Relaxed crystal structures

BaCaMoF7 (P21/c), relaxed in r2SCAN+U:
{"group": "P2_1/c", "cell": {"a": 5.709, "b": 10.951, "c": 9.654, "beta": 90.92}, "sites": [["Ba", "4e", 0.2264, 0.1512, 0.4772], ["Ca", "4e", 0.198, 0.5724, 0.3594], ["Mo", "4e", 0.3063, 0.6558, 0.704], ["F", "4e", 0.0053, 0.7432, 0.7758], ["F", "4e", 0.086, 0.5177, 0.1476], ["F", "4e", 0.1581, -0.008, 0.102], ["F", "4e", 0.2137, 0.7361, 0.519], ["F", "4e", 0.3869, 0.1067, 0.8908], ["F", "4e", 0.4139, 0.5577, 0.8746], ["F", "4e", 0.4891, 0.6928, 0.275]]}

Ba8Ca8Mo7SeF56 (P1), relaxed in r2SCAN+U:
{"group": "P1", "cell": {"a": 11.055, "b": 12.322, "c": 11.344, "alpha": 104.21, "beta": 118.16, "gamma": 103.01}, "sites": [["Ba", "1a", 0.7762, 0.8488, 0.299], ["Ba", "1a", 0.7232, 0.1542, 0.2062], ["Ba", "1a", 0.5732, 0.3452, 0.5537], ["Ba", "1a", 0.9328, 0.6579, 0.9498], ["Ba", "1a", 0.2748, 0.8459, 0.7953], ["Ba", "1a", 0.2231, 0.1486, 0.6887], ["Ba", "1a", 0.082, 0.3481, 0.0514], ["Ba", "1a", 0.4211, 0.6479, 0.449], ["Ca", "1a", 0.5078, 0.4271, 0.1437], ["Ca", "1a", -0.0068, 0.563, 0.359], ["Ca", "1a", 0.9359, 0.9298, 0.7929], ["Ca", "1a", 0.5568, 0.074, 0.6985], ["Ca", "1a", 0.9967, 0.4299, 0.6389], ["Ca", "1a", 0.5067, 0.5731, 0.8651], ["Ca", "1a", 0.4337, 0.9232, 0.2958], ["Ca", "1a", 0.0594, 0.069, 0.2003], ["Se", "1a", 0.6833, 0.3595, 0.9673], ["Mo", "1a", 0.8235, 0.6594, 0.531], ["Mo", "1a", 0.1602, 0.8358, 0.3651], ["Mo", "1a", 0.3309, 0.1513, 0.1267], ["Mo", "1a", 0.1723, 0.345, 0.469], ["Mo", "1a", 0.3278, 0.6531, 0.0307], ["Mo", "1a", 0.6666, 0.8463, 0.8692], ["Mo", "1a", 0.8379, 0.1602, 0.6353], ["F", "1a", 0.4732, 0.2214, 0.6795], ["F", "1a", 0.9837, 0.7444, 0.758], ["F", "1a", 0.2323, 0.7489, 0.5058], ["F", "1a", 0.2768, 0.2446, 0.9907], ["F", "1a", 0.3651, 0.4806, 0.2134], ["F", "1a", 0.1367, 0.5105, 0.2875], ["F", "1a", 0.1244, 0.9827, 0.7692], ["F", "1a", 0.3719, 0.0112, 0.7257], ["F", "1a", 0.1306, 0.004, 0.0276], ["F", "1a", 0.3624, 0.9766, 0.4618], ["F", "1a", 0.8777, 0.5125, 0.4905], ["F", "1a", 0.6504, 0.5049, 0.036], ["F", "1a", 0.5042, 0.2797, 0.9573], ["F", "1a", 0.0014, 0.7351, 0.5209], ["F", "1a", 0.255, 0.7526, 0.2737], ["F", "1a", 0.2284, 0.2322, 0.2096], ["F", "1a", 0.0822, 0.8899, 0.1934], ["F", "1a", 0.4039, 0.0988, 0.2986], ["F", "1a", 0.7856, 0.3881, 0.2202], ["F", "1a", 0.6966, 0.609, 0.3074], ["F", "1a", 0.8773, 0.4545, 1.0153], ["F", "1a", 0.6356, 0.5602, 0.5147], ["F", "1a", 0.0741, 0.9385, 0.4487], ["F", "1a", 0.4231, 0.0583, 0.0425], ["F", "1a", 0.5352, 0.2988, 0.2584], ["F", "1a", 0.9554, 0.6895, 0.2385], ["F", "1a", 0.772, 0.8117, 0.548], ["F", "1a", 0.7171, 0.2089, 0.9493], ["F", "1a", 0.0133, 0.2568, 0.2411], ["F", "1a", 0.4821, 0.7413, 0.2586], ["F", "1a", 0.7373, 0.7569, 0.0085], ["F", "1a", 0.762, 0.2458, 0.4938], ["F", "1a", 0.8616, 0.4824, 0.7192], ["F", "1a", 0.6463, 0.5154, 0.7951], ["F", "1a", 0.6206, 0.9809, 0.2709], ["F", "1a", 0.8712, 0.0154, 0.2247], ["F", "1a", 0.6349, 0.0171, 0.534], ["F", "1a", 0.8632, 0.9958, 0.9656], ["F", "1a", 0.3905, 0.5088, 0.9858], ["F", "1a", 0.1267, 0.4966, 0.5254], ["F", "1a", 0.9943, 0.267, 0.4783], ["F", "1a", 0.5059, 0.7364, 0.0244], ["F", "1a", 0.7692, 0.7664, 0.7857], ["F", "1a", 0.7489, 0.2447, 0.7338], ["F", "1a", 0.5865, 0.8955, 0.6948], ["F", "1a", 0.9231, 0.1113, 0.8099], ["F", "1a", 0.3049, 0.3965, 0.6933], ["F", "1a", 0.2024, 0.6032, 0.8079], ["F", "1a", 0.3636, 0.439, 0.4869], ["F", "1a", 0.1362, 0.5534, 0.0085], ["F", "1a", 0.5765, 0.9447, 0.9509], ["F", "1a", 0.9207, 0.0592, 0.545], ["F", "1a", 0.0427, 0.308, 0.7634], ["F", "1a", 0.4654, 0.6939, 0.7403], ["F", "1a", 0.2706, 0.8022, 0.048], ["F", "1a", 0.2102, 0.1876, 0.4413]]}

Ba8Ca7CdMo8F56 (P1), relaxed in r2SCAN+U:
{"group": "P1", "cell": {"a": 11.132, "b": 12.33, "c": 11.296, "alpha": 103.97, "beta": 118.73, "gamma": 103.34}, "sites": [["Ba", "1a", 0.7762, 0.8488, 0.299], ["Ba", "1a", 0.7239, 0.1521, 0.2013], ["Ba", "1a", 0.5718, 0.3492, 0.5498], ["Ba", "1a", 0.9275, 0.6517, 0.9503], ["Ba", "1a", 0.2751, 0.849, 0.7979], ["Ba", "1a", 0.2232, 0.1534, 0.7021], ["Ba", "1a", 0.0724, 0.3488, 0.0496], ["Ba", "1a", 0.4289, 0.6529, 0.4512], ["Cd", "1a", 0.4903, 0.4278, 0.1319], ["Ca", "1a", 0.0078, 0.573, 0.3666], ["Ca", "1a", 0.9347, 0.928, 0.7941], ["Ca", "1a", 0.5639, 0.0734, 0.7057], ["Ca", "1a", 0.9923, 0.4281, 0.633], ["Ca", "1a", 0.508, 0.5728, 0.8674], ["Ca", "1a", 0.4349, 0.9285, 0.2943], ["Ca", "1a", 0.0648, 0.073, 0.2056], ["Mo", "1a", 0.6774, 0.3459, 0.975], ["Mo", "1a", 0.821, 0.6548, 0.5255], ["Mo", "1a", 0.1673, 0.8456, 0.3714], ["Mo", "1a", 0.3327, 0.1568, 0.1282], ["Mo", "1a", 0.1773, 0.3452, 0.4732], ["Mo", "1a", 0.3231, 0.6556, 0.0273], ["Mo", "1a", 0.6672, 0.8452, 0.8716], ["Mo", "1a", 0.8317, 0.1559, 0.6285], ["F", "1a", 0.5184, 0.2586, 0.7451], ["F", "1a", 0.9804, 0.7432, 0.7553], ["F", "1a", 0.2377, 0.7584, 0.5144], ["F", "1a", 0.2578, 0.2416, 0.9836], ["F", "1a", 0.3588, 0.4829, 0.2103], ["F", "1a", 0.1433, 0.5189, 0.2901], ["F", "1a", 0.1234, 0.9826, 0.7711], ["F", "1a", 0.3752, 0.0194, 0.7288], ["F", "1a", 0.1342, 0.0084, 0.0318], ["F", "1a", 0.3658, 0.9942, 0.4682], ["F", "1a", 0.8738, 0.5078, 0.4757], ["F", "1a", 0.6293, 0.4955, 0.027], ["F", "1a", 0.4978, 0.2678, 0.9821], ["F", "1a", -0.0013, 0.7361, 0.5179], ["F", "1a", 0.2665, 0.7651, 0.2858], ["F", "1a", 0.2345, 0.2371, 0.2155], ["F", "1a", 0.0865, 0.8941, 0.1948], ["F", "1a", 0.4159, 0.1085, 0.3049], ["F", "1a", 0.8102, 0.3932, 0.1993], ["F", "1a", 0.6888, 0.6044, 0.2998], ["F", "1a", 0.8653, 0.4422, 0.9909], ["F", "1a", 0.6345, 0.558, 0.5113], ["F", "1a", 0.0769, 0.9438, 0.4516], ["F", "1a", 0.4227, 0.0587, 0.0472], ["F", "1a", 0.5353, 0.3095, 0.2586], ["F", "1a", 0.965, 0.6935, 0.2392], ["F", "1a", 0.7696, 0.8065, 0.546], ["F", "1a", 0.7265, 0.1931, 0.9534], ["F", "1a", 0.019, 0.2575, 0.2432], ["F", "1a", 0.481, 0.7436, 0.2571], ["F", "1a", 0.7385, 0.7578, 0.014], ["F", "1a", 0.7615, 0.2435, 0.4859], ["F", "1a", 0.8579, 0.4826, 0.7105], ["F", "1a", 0.6423, 0.5181, 0.7901], ["F", "1a", 0.6242, 0.9827, 0.272], ["F", "1a", 0.8754, 0.018, 0.2278], ["F", "1a", 0.6329, 0.0077, 0.5316], ["F", "1a", 0.8662, 0.9933, 0.9683], ["F", "1a", 0.3729, 0.5066, 0.9745], ["F", "1a", 0.1264, 0.4934, 0.5244], ["F", "1a", 0.9985, 0.2643, 0.4794], ["F", "1a", 0.5023, 0.736, 0.0216], ["F", "1a", 0.7661, 0.7647, 0.7853], ["F", "1a", 0.7326, 0.2364, 0.7145], ["F", "1a", 0.5852, 0.8942, 0.6954], ["F", "1a", 0.9126, 0.1069, 0.8045], ["F", "1a", 0.3074, 0.3943, 0.6982], ["F", "1a", 0.1928, 0.6067, 0.8022], ["F", "1a", 0.3656, 0.4436, 0.491], ["F", "1a", 0.1347, 0.558, 0.0098], ["F", "1a", 0.5762, 0.9426, 0.9517], ["F", "1a", 0.9222, 0.0578, 0.5485], ["F", "1a", 0.0346, 0.3074, 0.7601], ["F", "1a", 0.4646, 0.6934, 0.74], ["F", "1a", 0.2718, 0.8073, 0.0466], ["F", "1a", 0.2289, 0.1938, 0.4533]]}

Ba8Ca8Mo7PoF56 (P1), relaxed in r2SCAN+U:
{"group": "P1", "cell": {"a": 11.158, "b": 12.398, "c": 11.296, "alpha": 103.7, "beta": 118.23, "gamma": 103.64}, "sites": [["Ba", "1a", 0.7762, 0.8488, 0.299], ["Ba", "1a", 0.7352, 0.1547, 0.208], ["Ba", "1a", 0.5773, 0.3521, 0.5452], ["Ba", "1a", 0.9367, 0.6556, 0.9559], ["Ba", "1a", 0.2803, 0.852, 0.7985], ["Ba", "1a", 0.2125, 0.1455, 0.6824], ["Ba", "1a", 0.082, 0.3502, 0.0578], ["Ba", "1a", 0.4329, 0.6547, 0.4552], ["Ca", "1a", 0.4959, 0.4377, 0.1381], ["Ca", "1a", 0.0038, 0.5671, 0.3557], ["Ca", "1a", 0.9429, 0.9323, 0.7995], ["Ca", "1a", 0.5675, 0.0651, 0.7006], ["Ca", "1a", 0.9982, 0.4333, 0.6361], ["Ca", "1a", 0.5162, 0.5775, 0.8772], ["Ca", "1a", 0.4393, 0.9296, 0.2959], ["Ca", "1a", 0.0707, 0.0748, 0.2091], ["Po", "1a", 0.6697, 0.3493, 0.9518], ["Mo", "1a", 0.8302, 0.661, 0.5333], ["Mo", "1a", 0.1709, 0.8445, 0.3705], ["Mo", "1a", 0.3406, 0.1601, 0.1313], ["Mo", "1a", 0.1823, 0.3513, 0.4745], ["Mo", "1a", 0.3267, 0.6633, 0.0288], ["Mo", "1a", 0.6762, 0.8472, 0.8764], ["Mo", "1a", 0.8353, 0.1605, 0.6298], ["F", "1a", 0.4946, 0.2252, 0.7123], ["F", "1a", 0.99, 0.7473, 0.761], ["F", "1a", 0.2422, 0.7579, 0.5123], ["F", "1a", 0.2649, 0.2475, 0.9941], ["F", "1a", 0.3629, 0.4872, 0.2164], ["F", "1a", 0.1571, 0.5158, 0.3037], ["F", "1a", 0.1269, 0.9838, 0.7697], ["F", "1a", 0.3795, 0.0166, 0.7283], ["F", "1a", 0.1419, 0.0137, 0.0351], ["F", "1a", 0.3707, 0.9893, 0.4658], ["F", "1a", 0.8744, 0.5108, 0.4807], ["F", "1a", 0.6661, 0.5216, 0.0611], ["F", "1a", 0.448, 0.3204, 0.9185], ["F", "1a", 0.0061, 0.7343, 0.52], ["F", "1a", 0.2684, 0.7636, 0.2836], ["F", "1a", 0.2458, 0.2378, 0.2249], ["F", "1a", 0.0929, 0.8962, 0.1966], ["F", "1a", 0.4271, 0.1098, 0.3057], ["F", "1a", 0.8076, 0.3868, 0.207], ["F", "1a", 0.6922, 0.6141, 0.3117], ["F", "1a", 0.9048, 0.4671, 1.0514], ["F", "1a", 0.6434, 0.5656, 0.5209], ["F", "1a", 0.0758, 0.9396, 0.4463], ["F", "1a", 0.4335, 0.0742, 0.0419], ["F", "1a", 0.5407, 0.3116, 0.2556], ["F", "1a", 0.9694, 0.698, 0.2424], ["F", "1a", 0.7813, 0.813, 0.5546], ["F", "1a", 0.7542, 0.2015, 0.9402], ["F", "1a", 0.0247, 0.2575, 0.2451], ["F", "1a", 0.4851, 0.748, 0.2567], ["F", "1a", 0.743, 0.7604, 0.0194], ["F", "1a", 0.768, 0.2482, 0.4876], ["F", "1a", 0.8631, 0.4844, 0.7173], ["F", "1a", 0.6476, 0.5141, 0.7985], ["F", "1a", 0.6251, 0.9835, 0.2686], ["F", "1a", 0.8817, 0.0191, 0.232], ["F", "1a", 0.6379, 0.0116, 0.5314], ["F", "1a", 0.8738, 0.9956, 0.9732], ["F", "1a", 0.3863, 0.5214, 0.9851], ["F", "1a", 0.1255, 0.4957, 0.5234], ["F", "1a", 1.0063, 0.2688, 0.4842], ["F", "1a", 0.5034, 0.7446, 0.0198], ["F", "1a", 0.7809, 0.7681, 0.7981], ["F", "1a", 0.7339, 0.242, 0.7116], ["F", "1a", 0.5973, 0.8916, 0.6968], ["F", "1a", 0.9146, 0.1076, 0.8018], ["F", "1a", 0.3124, 0.4072, 0.6979], ["F", "1a", 0.1955, 0.612, 0.805], ["F", "1a", 0.3732, 0.4449, 0.4927], ["F", "1a", 0.1408, 0.561, 0.0124], ["F", "1a", 0.5842, 0.9481, 0.9496], ["F", "1a", 0.9186, 0.0591, 0.5438], ["F", "1a", 0.0361, 0.3109, 0.7613], ["F", "1a", 0.4772, 0.6946, 0.7457], ["F", "1a", 0.274, 0.8133, 0.0488], ["F", "1a", 0.2282, 0.1976, 0.4542]]}

Ca6HgCdF16 (Fm-3m), no spin, relaxed in r2SCAN+U:
{"group": "Fm-3m", "cell": {"a": 10.9}, "sites": [["Hg", "4a", 0, 0, 0], ["Cd", "4b", 0.5, 0.5, 0.5], ["Ca", "24d", 0, 0.25, 0.25], ["F", "32f", 0.127, 0.127, 0.127], ["F", "32f", 0.3755, 0.3755, 0.3755]]}

Ba8Ca8Mo7TeF56 (P1), relaxed in r2SCAN+U:
{"group": "P1", "cell": {"a": 11.135, "b": 12.404, "c": 11.248, "alpha": 104.03, "beta": 118.5, "gamma": 102.97}, "sites": [["Ba", "1a", 0.7762, 0.8488, 0.299], ["Ba", "1a", 0.7229, 0.1488, 0.1976], ["Ba", "1a", 0.575, 0.3533, 0.5457], ["Ba", "1a", 0.9371, 0.6677, 0.9559], ["Ba", "1a", 0.2735, 0.8532, 0.8001], ["Ba", "1a", 0.2189, 0.154, 0.6964], ["Ba", "1a", 0.0834, 0.359, 0.0572], ["Ba", "1a", 0.4294, 0.6567, 0.4557], ["Ca", "1a", 0.4986, 0.4401, 0.1379], ["Ca", "1a", 0.0056, 0.5783, 0.3636], ["Ca", "1a", 0.9384, 0.9365, 0.7998], ["Ca", "1a", 0.5645, 0.0745, 0.715], ["Ca", "1a", 0.9943, 0.4354, 0.6363], ["Ca", "1a", 0.5112, 0.577, 0.8729], ["Ca", "1a", 0.4403, 0.9336, 0.3032], ["Ca", "1a", 0.065, 0.0793, 0.206], ["Te", "1a", 0.6822, 0.3638, 0.9525], ["Mo", "1a", 0.8255, 0.6621, 0.5375], ["Mo", "1a", 0.1698, 0.8519, 0.3766], ["Mo", "1a", 0.3369, 0.1628, 0.1301], ["Mo", "1a", 0.1779, 0.3516, 0.4756], ["Mo", "1a", 0.3236, 0.6618, 0.0304], ["Mo", "1a", 0.6672, 0.8464, 0.8718], ["Mo", "1a", 0.8381, 0.1674, 0.6413], ["F", "1a", 0.4951, 0.241, 0.7151], ["F", "1a", 0.9903, 0.7526, 0.7673], ["F", "1a", 0.2344, 0.7596, 0.5147], ["F", "1a", 0.2736, 0.2515, 0.9885], ["F", "1a", 0.3624, 0.4875, 0.2179], ["F", "1a", 0.1487, 0.5214, 0.2997], ["F", "1a", 0.1235, 0.9888, 0.7729], ["F", "1a", 0.3671, 0.017, 0.7248], ["F", "1a", 0.1389, 0.0174, 0.0358], ["F", "1a", 0.3696, 0.9944, 0.4723], ["F", "1a", 0.8696, 0.5111, 0.4732], ["F", "1a", 0.6396, 0.5366, 0.0659], ["F", "1a", 0.5115, 0.2877, 0.9706], ["F", "1a", -0.0019, 0.7383, 0.5218], ["F", "1a", 0.2663, 0.7692, 0.2885], ["F", "1a", 0.2384, 0.2429, 0.2183], ["F", "1a", 0.0922, 0.9033, 0.2014], ["F", "1a", 0.4183, 0.1119, 0.3053], ["F", "1a", 0.7882, 0.4027, 0.174], ["F", "1a", 0.6848, 0.6165, 0.3186], ["F", "1a", 0.8996, 0.4819, 1.037], ["F", "1a", 0.6395, 0.5654, 0.5237], ["F", "1a", 0.0758, 0.9475, 0.4552], ["F", "1a", 0.4256, 0.0683, 0.0435], ["F", "1a", 0.5383, 0.3123, 0.2578], ["F", "1a", 0.9664, 0.7064, 0.2478], ["F", "1a", 0.777, 0.8147, 0.5562], ["F", "1a", 0.7082, 0.1604, 0.9611], ["F", "1a", 0.0208, 0.265, 0.2455], ["F", "1a", 0.4808, 0.7478, 0.2606], ["F", "1a", 0.7408, 0.7604, 0.0141], ["F", "1a", 0.7636, 0.2524, 0.4971], ["F", "1a", 0.8608, 0.4909, 0.7157], ["F", "1a", 0.6513, 0.5144, 0.8005], ["F", "1a", 0.6238, 0.9835, 0.2733], ["F", "1a", 0.8783, 0.0199, 0.2304], ["F", "1a", 0.6395, 0.0232, 0.544], ["F", "1a", 0.8664, 0.9917, 0.9691], ["F", "1a", 0.362, 0.5082, 0.973], ["F", "1a", 0.1234, 0.4984, 0.5242], ["F", "1a", 0.9983, 0.2726, 0.481], ["F", "1a", 0.5031, 0.7365, 0.0239], ["F", "1a", 0.7694, 0.7693, 0.7863], ["F", "1a", 0.7496, 0.2525, 0.7417], ["F", "1a", 0.5826, 0.8938, 0.6938], ["F", "1a", 0.9252, 0.1181, 0.8173], ["F", "1a", 0.3105, 0.4004, 0.701], ["F", "1a", 0.1914, 0.6136, 0.805], ["F", "1a", 0.3686, 0.4457, 0.4954], ["F", "1a", 0.1368, 0.5665, 0.0148], ["F", "1a", 0.5696, 0.9329, 0.9536], ["F", "1a", 0.9197, 0.0663, 0.5512], ["F", "1a", 0.0388, 0.3165, 0.7669], ["F", "1a", 0.4694, 0.6934, 0.7403], ["F", "1a", 0.2775, 0.8158, 0.054], ["F", "1a", 0.2222, 0.1976, 0.4523]]}

Ba8SrCa7Mo8F56 (P1), relaxed in r2SCAN+U:
{"group": "P1", "cell": {"a": 11.165, "b": 12.395, "c": 11.286, "alpha": 103.92, "beta": 118.89, "gamma": 103.01}, "sites": [["Ba", "1a", 0.7762, 0.8488, 0.299], ["Ba", "1a", 0.7203, 0.1485, 0.2036], ["Ba", "1a", 0.5701, 0.3438, 0.5507], ["Ba", "1a", 0.922, 0.6469, 0.9502], ["Ba", "1a", 0.2814, 0.8451, 0.8059], ["Ba", "1a", 0.2236, 0.1448, 0.7061], ["Ba", "1a", 0.0666, 0.3442, 0.0496], ["Ba", "1a", 0.4194, 0.6454, 0.452], ["Sr", "1a", 0.5059, 0.4298, 0.154], ["Ca", "1a", 0.0045, 0.5693, 0.369], ["Ca", "1a", 0.9334, 0.9226, 0.7961], ["Ca", "1a", 0.5638, 0.0683, 0.7072], ["Ca", "1a", 0.9898, 0.4241, 0.6357], ["Ca", "1a", 0.5023, 0.568, 0.8655], ["Ca", "1a", 0.4352, 0.9213, 0.2981], ["Ca", "1a", 0.062, 0.0688, 0.2064], ["Mo", "1a", 0.6754, 0.3387, 0.9723], ["Mo", "1a", 0.8283, 0.6556, 0.5306], ["Mo", "1a", 0.1653, 0.8393, 0.3722], ["Mo", "1a", 0.3298, 0.1462, 0.1319], ["Mo", "1a", 0.174, 0.3396, 0.4743], ["Mo", "1a", 0.3189, 0.6518, 0.0271], ["Mo", "1a", 0.6628, 0.8388, 0.8695], ["Mo", "1a", 0.8327, 0.152, 0.6322], ["F", "1a", 0.5175, 0.2515, 0.7424], ["F", "1a", 0.9748, 0.7373, 0.7622], ["F", "1a", 0.2379, 0.7511, 0.5131], ["F", "1a", 0.2617, 0.2333, 0.9889], ["F", "1a", 0.3431, 0.4806, 0.2099], ["F", "1a", 0.135, 0.5126, 0.2892], ["F", "1a", 0.1239, 0.9756, 0.7758], ["F", "1a", 0.3769, 0.0132, 0.7319], ["F", "1a", 0.1293, 0.0031, 0.0337], ["F", "1a", 0.3647, 0.9842, 0.4703], ["F", "1a", 0.8697, 0.503, 0.4753], ["F", "1a", 0.623, 0.4859, 0.0177], ["F", "1a", 0.5014, 0.2541, 0.9808], ["F", "1a", 0.0164, 0.7324, 0.5395], ["F", "1a", 0.2624, 0.7587, 0.2838], ["F", "1a", 0.2337, 0.2307, 0.218], ["F", "1a", 0.0802, 0.8894, 0.1968], ["F", "1a", 0.4076, 0.0969, 0.3081], ["F", "1a", 0.8029, 0.3917, 0.199], ["F", "1a", 0.7211, 0.619, 0.3083], ["F", "1a", 0.8605, 0.4386, 0.9881], ["F", "1a", 0.6251, 0.5491, 0.4817], ["F", "1a", 0.0761, 0.9361, 0.4557], ["F", "1a", 0.4208, 0.0494, 0.0519], ["F", "1a", 0.5379, 0.2891, 0.2691], ["F", "1a", 0.9634, 0.6899, 0.2421], ["F", "1a", 0.7795, 0.8075, 0.5482], ["F", "1a", 0.7293, 0.189, 0.9555], ["F", "1a", 0.0171, 0.2532, 0.2439], ["F", "1a", 0.4792, 0.7367, 0.2575], ["F", "1a", 0.7336, 0.7517, 0.0124], ["F", "1a", 0.7621, 0.2397, 0.4905], ["F", "1a", 0.8514, 0.479, 0.7078], ["F", "1a", 0.6364, 0.5159, 0.7851], ["F", "1a", 0.6229, 0.9795, 0.2751], ["F", "1a", 0.8751, 0.0171, 0.2308], ["F", "1a", 0.6351, 0.0052, 0.5357], ["F", "1a", 0.8624, 0.9829, 0.9669], ["F", "1a", 0.3718, 0.5062, 0.9761], ["F", "1a", 0.1236, 0.4877, 0.5252], ["F", "1a", 0.9952, 0.262, 0.4802], ["F", "1a", 0.4966, 0.7324, 0.0202], ["F", "1a", 0.7528, 0.7555, 0.7741], ["F", "1a", 0.7337, 0.232, 0.7181], ["F", "1a", 0.5807, 0.8889, 0.6942], ["F", "1a", 0.9141, 0.102, 0.808], ["F", "1a", 0.3052, 0.3886, 0.6996], ["F", "1a", 0.1876, 0.6033, 0.8016], ["F", "1a", 0.3618, 0.4365, 0.4911], ["F", "1a", 0.1292, 0.554, 0.006], ["F", "1a", 0.5799, 0.9397, 0.9571], ["F", "1a", 0.9242, 0.0561, 0.5515], ["F", "1a", 0.0329, 0.3036, 0.7634], ["F", "1a", 0.4594, 0.6902, 0.74], ["F", "1a", 0.2707, 0.8044, 0.0495], ["F", "1a", 0.2236, 0.1876, 0.4547]]}

Ba8Ca8CrMo7F56 (P1), relaxed in r2SCAN+U:
{"group": "P1", "cell": {"a": 11.092, "b": 12.33, "c": 11.284, "alpha": 103.98, "beta": 118.89, "gamma": 103.25}, "sites": [["Ba", "1a", 0.7762, 0.8488, 0.299], ["Ba", "1a", 0.7202, 0.151, 0.198], ["Ba", "1a", 0.5707, 0.3464, 0.5498], ["Ba", "1a", 0.9249, 0.6483, 0.9499], ["Ba", "1a", 0.274, 0.8436, 0.7962], ["Ba", "1a", 0.2272, 0.1505, 0.7041], ["Ba", "1a", 0.0652, 0.3461, 0.0462], ["Ba", "1a", 0.4254, 0.6479, 0.447], ["Ca", "1a", 0.494, 0.422, 0.1312], ["Ca", "1a", 0.001, 0.5684, 0.3598], ["Ca", "1a", 0.9324, 0.9245, 0.7913], ["Ca", "1a", 0.568, 0.0732, 0.7112], ["Ca", "1a", 0.9901, 0.4249, 0.6302], ["Ca", "1a", 0.5089, 0.5691, 0.8684], ["Ca", "1a", 0.4336, 0.9259, 0.2942], ["Ca", "1a", 0.0638, 0.0707, 0.2041], ["Cr", "1a", 0.6756, 0.3396, 0.9769], ["Mo", "1a", 0.8198, 0.6522, 0.5223], ["Mo", "1a", 0.1676, 0.8436, 0.3723], ["Mo", "1a", 0.3299, 0.1515, 0.1262], ["Mo", "1a", 0.1754, 0.3422, 0.4713], ["Mo", "1a", 0.3218, 0.6521, 0.0265], ["Mo", "1a", 0.6654, 0.8415, 0.87], ["Mo", "1a", 0.8324, 0.1537, 0.6279], ["F", "1a", 0.5309, 0.263, 0.7632], ["F", "1a", 0.9782, 0.7391, 0.7526], ["F", "1a", 0.2362, 0.7535, 0.5122], ["F", "1a", 0.2657, 0.2385, 0.9815], ["F", "1a", 0.3553, 0.4771, 0.2052], ["F", "1a", 0.1375, 0.5162, 0.2841], ["F", "1a", 0.123, 0.9789, 0.7701], ["F", "1a", 0.3752, 0.0146, 0.7278], ["F", "1a", 0.1306, 0.0032, 0.0289], ["F", "1a", 0.3681, 0.992, 0.472], ["F", "1a", 0.8688, 0.5029, 0.47], ["F", "1a", 0.6223, 0.4757, 0.0125], ["F", "1a", 0.513, 0.2587, 0.9862], ["F", "1a", -0.0006, 0.7332, 0.517], ["F", "1a", 0.2651, 0.7623, 0.2846], ["F", "1a", 0.2283, 0.2332, 0.2077], ["F", "1a", 0.087, 0.8929, 0.196], ["F", "1a", 0.4076, 0.1036, 0.3037], ["F", "1a", 0.7997, 0.3897, 0.1882], ["F", "1a", 0.6918, 0.6036, 0.2958], ["F", "1a", 0.8445, 0.4334, 0.9861], ["F", "1a", 0.6314, 0.5531, 0.5041], ["F", "1a", 0.0778, 0.9425, 0.4529], ["F", "1a", 0.4196, 0.0512, 0.0475], ["F", "1a", 0.5344, 0.3024, 0.2598], ["F", "1a", 0.9629, 0.6924, 0.2372], ["F", "1a", 0.7685, 0.8039, 0.543], ["F", "1a", 0.7271, 0.2002, 0.959], ["F", "1a", 0.0163, 0.2551, 0.2411], ["F", "1a", 0.4805, 0.7408, 0.2568], ["F", "1a", 0.7379, 0.7547, 0.014], ["F", "1a", 0.7596, 0.2408, 0.485], ["F", "1a", 0.857, 0.4798, 0.7099], ["F", "1a", 0.6388, 0.5204, 0.7826], ["F", "1a", 0.6234, 0.9817, 0.2724], ["F", "1a", 0.8744, 0.0167, 0.2266], ["F", "1a", 0.6341, 0.0051, 0.5321], ["F", "1a", 0.8633, 0.9912, 0.966], ["F", "1a", 0.3781, 0.5063, 0.9774], ["F", "1a", 0.1215, 0.4893, 0.519], ["F", "1a", 0.9964, 0.2612, 0.4777], ["F", "1a", 0.5007, 0.7341, 0.0207], ["F", "1a", 0.7648, 0.7617, 0.7835], ["F", "1a", 0.7333, 0.2339, 0.7145], ["F", "1a", 0.5841, 0.8912, 0.6941], ["F", "1a", 0.9142, 0.1054, 0.8053], ["F", "1a", 0.3064, 0.3918, 0.697], ["F", "1a", 0.1914, 0.6025, 0.8005], ["F", "1a", 0.3617, 0.4393, 0.4851], ["F", "1a", 0.1319, 0.5543, 0.0088], ["F", "1a", 0.5758, 0.9409, 0.9503], ["F", "1a", 0.9247, 0.0564, 0.5494], ["F", "1a", 0.0353, 0.3062, 0.7602], ["F", "1a", 0.4623, 0.6897, 0.7398], ["F", "1a", 0.2684, 0.8026, 0.0456], ["F", "1a", 0.2316, 0.1927, 0.4533]]}
